Relaxed structures: P6322 Ni3N(0001) on Fm-3m CaO(100)

3 cells of Ni3N(0001) on 5 of CaO(100), with [11-20] along [001]; the film is strained by +4.9% and +0.9% in the plane and −3.1% along its normal. The learned potential PET-MAD placed the film on the substrate, for up to three pairs of terminations. DFT then relaxed up to 6 Å on each side of the interface, with the rest of the substrate held and the rest of the film rigid, and the same atoms of each slab alone.

The interface (40 Ca, 18 N, 54 Ni and 40 O atoms), relaxed in r2SCAN+rVV10:
152
Lattice="3.3892 3.3892 0 -10.1675 6.7783 0 0 0 43.2" pbc="T T F"
Ca -1.694 1.692 6.594
O -3.39 3.386 6.625
O -0.001 3.386 6.625
Ca -5.083 5.081 6.594
Ca -1.694 5.081 6.594
O -6.779 6.775 6.625
O -3.39 6.775 6.625
Ca -8.472 8.47 6.594
Ca -5.083 8.47 6.594
O -6.779 10.165 6.625
O -1.695 1.694 8.97
O 1.694 1.694 8.97
Ca -3.389 3.388 8.96
Ca 0.001 3.388 8.96
Ca 3.39 3.388 8.96
O -5.085 5.084 8.97
O -1.695 5.084 8.97
Ca -6.778 6.777 8.96
Ca -3.389 6.777 8.96
O -5.085 8.473 8.97
O 0 0 11.352
Ca -1.695 1.695 11.352
Ca 1.695 1.695 11.352
O -3.389 3.389 11.352
O 0 3.389 11.352
Ca -5.084 5.084 11.352
Ca -1.695 5.084 11.352
O -6.778 6.778 11.352
O -3.389 6.778 11.352
Ca -5.084 8.473 11.352
Ca 0 0 13.748
O -1.695 1.695 13.748
O 1.695 1.695 13.748
Ca -3.389 3.389 13.748
Ca 0 3.389 13.748
O -5.084 5.084 13.748
O -1.695 5.084 13.748
Ca -6.778 6.778 13.748
Ca -3.389 6.778 13.748
O -5.084 8.473 13.748
O 0 0 16.145
Ca -1.695 1.695 16.145
Ca 1.695 1.695 16.145
O -3.389 3.389 16.145
O 0 3.389 16.145
Ca -5.084 5.084 16.145
Ca -1.695 5.084 16.145
O -6.778 6.778 16.145
O -3.389 6.778 16.145
Ca -5.084 8.473 16.145
Ca 0 0 18.541
O -1.695 1.695 18.541
O 1.695 1.695 18.541
Ca -3.389 3.389 18.541
Ca 0 3.389 18.541
O -5.084 5.084 18.541
O -1.695 5.084 18.541
Ca -6.778 6.778 18.541
Ca -3.389 6.778 18.541
O -5.084 8.473 18.541
O 0 0.007 20.923
Ca -1.7 1.697 20.898
O -3.39 3.395 20.919
O 0 3.385 20.91
Ca -5.082 5.071 20.921
Ca -1.69 5.086 20.929
O -6.775 6.765 20.931
O -3.398 6.776 20.931
Ca -8.465 8.471 20.932
Ca -5.096 8.476 20.931
O -1.758 1.718 23.215
Ca -0.012 0.037 23.318
Ca -3.361 3.401 23.314
Ca 0.001 3.383 23.273
O -5.044 5.021 23.298
O -1.682 5.075 23.303
Ca -6.777 6.74 23.307
Ca -3.408 6.763 23.296
O -8.453 8.477 23.302
O -5.124 8.501 23.295
Ni -1.849 1.812 25.144
Ni -4.971 4.601 25.292
Ni -1.559 5.321 25.314
Ni -8.043 8.382 25.321
Ni -5.485 8.537 25.315
Ni 0.21 3.33 25.898
Ni -6.541 6.188 25.935
Ni -3.815 6.863 25.875
Ni -0.029 0.49 26.029
N -2.106 6.628 26.462
N -6.771 7.846 26.514
N -0.888 2.086 26.62
Ni -4.028 2.867 27.542
Ni -1.478 3.633 27.573
Ni -3.256 5.472 27.629
Ni -5.212 7.532 27.644
Ni 1.309 4.474 27.657
Ni -5.886 4.71 27.662
Ni -8.106 6.706 27.655
Ni 0.521 1.876 27.832
Ni -7.119 9.149 27.764
N -2.946 3.99 28.633
N -7.427 5.217 28.631
N 1.613 2.991 28.783
Ni -6.291 6.311 29.645
Ni -0.58 0.647 29.727
Ni -2.542 2.53 29.702
Ni 0.058 3.374 29.74
Ni -4.428 4.401 29.7
Ni -1.805 5.157 29.675
Ni -3.669 7.059 29.673
Ni -5.536 8.927 29.744
Ni -8.212 8.175 29.772
N -1.028 2.151 30.728
N -2.157 6.67 30.728
N -6.676 7.8 30.728
Ni -1.395 3.674 31.75
Ni 1.213 4.425 31.741
Ni -5.914 4.803 31.75
Ni -3.306 5.554 31.741
Ni -7.825 6.684 31.741
Ni -7.044 9.322 31.75
Ni 0.485 1.772 31.762
Ni -4.034 2.902 31.762
Ni -5.163 7.421 31.762
N 1.603 2.919 32.773
N -2.916 4.049 32.773
N -7.435 5.179 32.773
Ni -0.625 0.656 33.765
Ni -2.53 2.516 33.773
Ni 0.078 3.305 33.788
Ni -4.441 4.435 33.788
Ni -1.755 5.175 33.765
Ni -6.274 6.304 33.765
Ni -3.66 7.035 33.773
Ni -8.179 8.164 33.773
Ni -5.571 8.954 33.788
N -1.018 2.154 34.838
N -2.148 6.673 34.838
N -6.667 7.802 34.838
Ni 0.514 1.755 35.832
Ni -4.005 2.884 35.832
Ni -1.429 3.683 35.836
Ni 1.223 4.401 35.817
Ni -5.947 4.813 35.836
Ni -3.296 5.531 35.817
Ni -7.815 6.661 35.817
Ni -5.134 7.403 35.832
Ni -7.077 9.332 35.836
N 1.57 2.893 36.636
N -2.949 4.023 36.636
N -7.468 5.153 36.636

The strained slab of P6322 Ni3N(0001) alone (18 N and 54 Ni atoms), relaxed in r2SCAN+rVV10:
72
Lattice="3.3892 3.3892 0 -10.1675 6.7783 0 0 0 24" pbc="T T F"
Ni -2.61 2.512 6.544
Ni -3.74 7.031 6.544
Ni -8.258 8.161 6.544
Ni -0.596 0.601 6.554
Ni 0.178 3.374 6.556
Ni -4.342 4.504 6.556
Ni -1.726 5.12 6.554
Ni -6.245 6.25 6.554
Ni -5.471 9.023 6.556
N -0.993 2.2 7.242
N -2.123 6.718 7.243
N -6.641 7.848 7.242
Ni 0.468 1.774 8.497
Ni -4.051 2.904 8.497
Ni -1.414 3.647 8.478
Ni 1.208 4.433 8.493
Ni -5.933 4.777 8.478
Ni -3.311 5.562 8.493
Ni -7.829 6.692 8.493
Ni -5.181 7.423 8.497
Ni -7.063 9.296 8.478
N 1.592 2.922 9.486
N -2.927 4.051 9.486
N -7.446 5.181 9.486
Ni -0.635 0.643 10.508
Ni -2.543 2.529 10.523
Ni 0.076 3.293 10.529
Ni -4.443 4.423 10.529
Ni -1.765 5.162 10.508
Ni -6.284 6.292 10.508
Ni -3.673 7.048 10.523
Ni -8.191 8.178 10.523
Ni -5.573 8.941 10.529
N -1.031 2.145 11.54
N -2.161 6.664 11.54
N -6.68 7.794 11.54
Ni 0.482 1.767 12.574
Ni -4.037 2.896 12.574
Ni -1.399 3.668 12.561
Ni 1.209 4.419 12.553
Ni -5.917 4.798 12.561
Ni -3.309 5.549 12.553
Ni -7.828 6.678 12.553
Ni -5.167 7.415 12.574
Ni -7.047 9.316 12.561
N 1.599 2.913 13.584
N -2.92 4.043 13.584
N -7.439 5.173 13.584
Ni -0.628 0.65 14.576
Ni -2.534 2.51 14.584
Ni 0.074 3.299 14.6
Ni -4.444 4.429 14.6
Ni -1.758 5.169 14.576
Ni -6.277 6.298 14.576
Ni -3.663 7.029 14.584
Ni -8.182 8.159 14.584
Ni -5.574 8.948 14.6
N -1.021 2.148 15.649
N -2.151 6.667 15.649
N -6.67 7.796 15.649
Ni 0.511 1.749 16.643
Ni -4.008 2.878 16.643
Ni -1.432 3.677 16.647
Ni 1.22 4.395 16.629
Ni -5.951 4.807 16.647
Ni -3.299 5.525 16.629
Ni -7.818 6.655 16.629
Ni -5.138 7.397 16.643
Ni -7.081 9.326 16.647
N 1.567 2.887 17.448
N -2.952 4.017 17.448
N -7.471 5.147 17.448

The interface (40 Ca, 18 N, 54 Ni and 40 O atoms), relaxed in r2SCAN+rVV10:
152
Lattice="3.3892 3.3892 0 -10.1675 6.7783 0 0 0 43.2" pbc="T T F"
Ca -1.694 1.692 6.612
O -3.39 3.386 6.643
O -0.001 3.386 6.643
Ca -5.083 5.081 6.612
Ca -1.694 5.081 6.612
O -6.779 6.775 6.643
O -3.39 6.775 6.643
Ca -8.472 8.47 6.612
Ca -5.083 8.47 6.612
O -6.779 10.165 6.643
O -1.695 1.694 8.988
O 1.694 1.694 8.988
Ca -3.389 3.388 8.978
Ca 0.001 3.388 8.978
Ca 3.39 3.388 8.978
O -5.085 5.084 8.988
O -1.695 5.084 8.988
Ca -6.778 6.777 8.978
Ca -3.389 6.777 8.978
O -5.085 8.473 8.988
O 0 0 11.37
Ca -1.695 1.695 11.37
Ca 1.695 1.695 11.37
O -3.389 3.389 11.37
O 0 3.389 11.37
Ca -5.084 5.084 11.37
Ca -1.695 5.084 11.37
O -6.778 6.778 11.37
O -3.389 6.778 11.37
Ca -5.084 8.473 11.37
Ca 0 0 13.767
O -1.695 1.695 13.767
O 1.695 1.695 13.767
Ca -3.389 3.389 13.767
Ca 0 3.389 13.767
O -5.084 5.084 13.767
O -1.695 5.084 13.767
Ca -6.778 6.778 13.767
Ca -3.389 6.778 13.767
O -5.084 8.473 13.767
O 0 0 16.163
Ca -1.695 1.695 16.163
Ca 1.695 1.695 16.163
O -3.389 3.389 16.163
O 0 3.389 16.163
Ca -5.084 5.084 16.163
Ca -1.695 5.084 16.163
O -6.778 6.778 16.163
O -3.389 6.778 16.163
Ca -5.084 8.473 16.163
Ca 0 0 18.56
O -1.695 1.695 18.56
O 1.695 1.695 18.56
Ca -3.389 3.389 18.56
Ca 0 3.389 18.56
O -5.084 5.084 18.56
O -1.695 5.084 18.56
Ca -6.778 6.778 18.56
Ca -3.389 6.778 18.56
O -5.084 8.473 18.56
Ca -1.689 1.701 20.95
Ca 1.689 1.69 20.947
O -3.378 3.401 20.946
Ca -5.08 5.088 20.947
Ca -1.685 5.094 20.94
Ca -5.093 8.469 20.943
O 0.009 3.395 20.973
O 3.379 3.386 20.961
O -6.786 6.769 20.959
O -3.387 6.787 20.969
O -1.683 1.728 23.277
Ca -3.371 3.41 23.318
Ca 3.366 3.381 23.345
O -5.058 5.093 23.27
O -1.653 5.13 23.262
Ca -6.794 6.751 23.335
O -8.48 8.428 23.275
O -5.133 8.462 23.267
Ca 0.015 3.403 23.359
Ca -3.388 6.789 23.352
N 1.925 3.178 25.7
N -2.622 4.131 25.693
N -7.06 5.301 25.686
Ni -7.873 8.401 26.443
Ni -5.216 9.016 26.447
Ni -0.282 0.768 26.531
Ni -2.201 2.629 26.475
Ni -4.119 4.506 26.498
Ni -1.511 5.232 26.468
Ni -5.962 6.385 26.514
Ni -3.358 7.203 26.545
Ni 0.43 3.416 26.569
N -0.695 2.268 27.543
N -1.843 6.758 27.517
N -6.371 7.926 27.473
Ni -3.721 2.978 28.541
Ni -1.079 3.792 28.55
Ni -3.012 5.674 28.537
Ni -7.524 6.817 28.497
Ni -6.709 9.427 28.541
Ni 0.823 1.868 28.568
Ni 1.537 4.568 28.557
Ni -5.575 4.914 28.552
Ni -4.874 7.536 28.552
N -7.124 5.298 29.538
N 1.932 3.037 29.562
N -2.613 4.158 29.552
Ni -0.309 0.754 30.57
Ni -2.221 2.654 30.581
Ni 0.414 3.411 30.586
Ni -4.112 4.537 30.587
Ni -1.46 5.273 30.566
Ni -5.977 6.404 30.56
Ni -3.351 7.174 30.57
Ni -7.861 8.294 30.573
Ni -5.232 9.061 30.585
N -0.704 2.264 31.599
N -1.834 6.783 31.599
N -6.353 7.913 31.599
Ni 0.805 1.875 32.627
Ni -3.714 3.005 32.627
Ni -1.076 3.783 32.613
Ni 1.532 4.546 32.604
Ni -5.595 4.912 32.613
Ni -2.987 5.675 32.604
Ni -7.506 6.805 32.604
Ni -4.844 7.524 32.627
Ni -6.724 9.431 32.613
N 1.919 3.034 33.63
N -2.599 4.164 33.63
N -7.118 5.293 33.63
Ni -0.329 0.764 34.626
Ni -2.202 2.654 34.642
Ni 0.411 3.401 34.649
Ni -4.108 4.53 34.649
Ni -1.458 5.283 34.626
Ni -5.977 6.413 34.626
Ni -3.332 7.173 34.642
Ni -7.851 8.303 34.642
Ni -5.238 9.049 34.649
N -0.723 2.248 35.824
N -1.852 6.767 35.824
N -6.371 7.897 35.824
Ni 0.859 1.83 36.575
Ni -3.66 2.96 36.575
Ni -1.067 3.848 36.582
Ni 1.479 4.484 36.565
Ni -5.586 4.978 36.582
Ni -3.04 5.614 36.565
Ni -7.559 6.744 36.565
Ni -4.79 7.479 36.575
Ni -6.716 9.497 36.582

The strained slab of P6322 Ni3N(0001) alone (18 N and 54 Ni atoms), relaxed in r2SCAN+rVV10:
72
Lattice="3.3892 3.3892 0 -10.1675 6.7783 0 0 0 24" pbc="T T F"
N 1.932 3.078 6.565
N -2.587 4.208 6.565
N -7.106 5.338 6.565
Ni -0.337 0.745 7.366
Ni -2.221 2.704 7.358
Ni 0.429 3.399 7.372
Ni -4.09 4.529 7.372
Ni -1.466 5.264 7.366
Ni -5.985 6.393 7.366
Ni -3.351 7.223 7.358
Ni -7.87 8.352 7.359
Ni -5.22 9.048 7.372
N -0.709 2.272 8.369
N -1.839 6.791 8.369
N -6.358 7.921 8.369
Ni 0.797 1.875 9.417
Ni -3.722 3.005 9.417
Ni -1.061 3.795 9.412
Ni 1.521 4.566 9.396
Ni -5.58 4.925 9.412
Ni -2.998 5.696 9.396
Ni -7.517 6.826 9.396
Ni -4.851 7.524 9.417
Ni -6.71 9.443 9.412
N 1.919 3.042 10.412
N -2.6 4.172 10.412
N -7.119 5.302 10.412
Ni -0.321 0.762 11.429
Ni -2.219 2.66 11.438
Ni 0.414 3.418 11.449
Ni -4.105 4.547 11.449
Ni -1.451 5.281 11.429
Ni -5.97 6.411 11.429
Ni -3.348 7.178 11.438
Ni -7.867 8.308 11.438
Ni -5.235 9.066 11.449
N -0.704 2.272 12.462
N -1.834 6.791 12.462
N -6.353 7.921 12.462
Ni 0.805 1.883 13.49
Ni -3.714 3.013 13.49
Ni -1.076 3.791 13.477
Ni 1.532 4.554 13.467
Ni -5.595 4.921 13.477
Ni -2.987 5.684 13.467
Ni -7.506 6.813 13.467
Ni -4.844 7.532 13.49
Ni -6.724 9.44 13.477
N 1.919 3.042 14.494
N -2.6 4.172 14.494
N -7.119 5.302 14.494
Ni -0.329 0.773 15.489
Ni -2.202 2.662 15.505
Ni 0.41 3.409 15.512
Ni -4.109 4.539 15.512
Ni -1.459 5.292 15.489
Ni -5.978 6.421 15.489
Ni -3.332 7.181 15.505
Ni -7.851 8.311 15.505
Ni -5.238 9.058 15.512
N -0.723 2.256 16.687
N -1.853 6.775 16.687
N -6.372 7.905 16.687
Ni 0.859 1.838 17.439
Ni -3.66 2.968 17.439
Ni -1.067 3.856 17.446
Ni 1.479 4.493 17.428
Ni -5.586 4.986 17.446
Ni -3.04 5.622 17.428
Ni -7.559 6.752 17.428
Ni -4.79 7.487 17.439
Ni -6.716 9.505 17.446
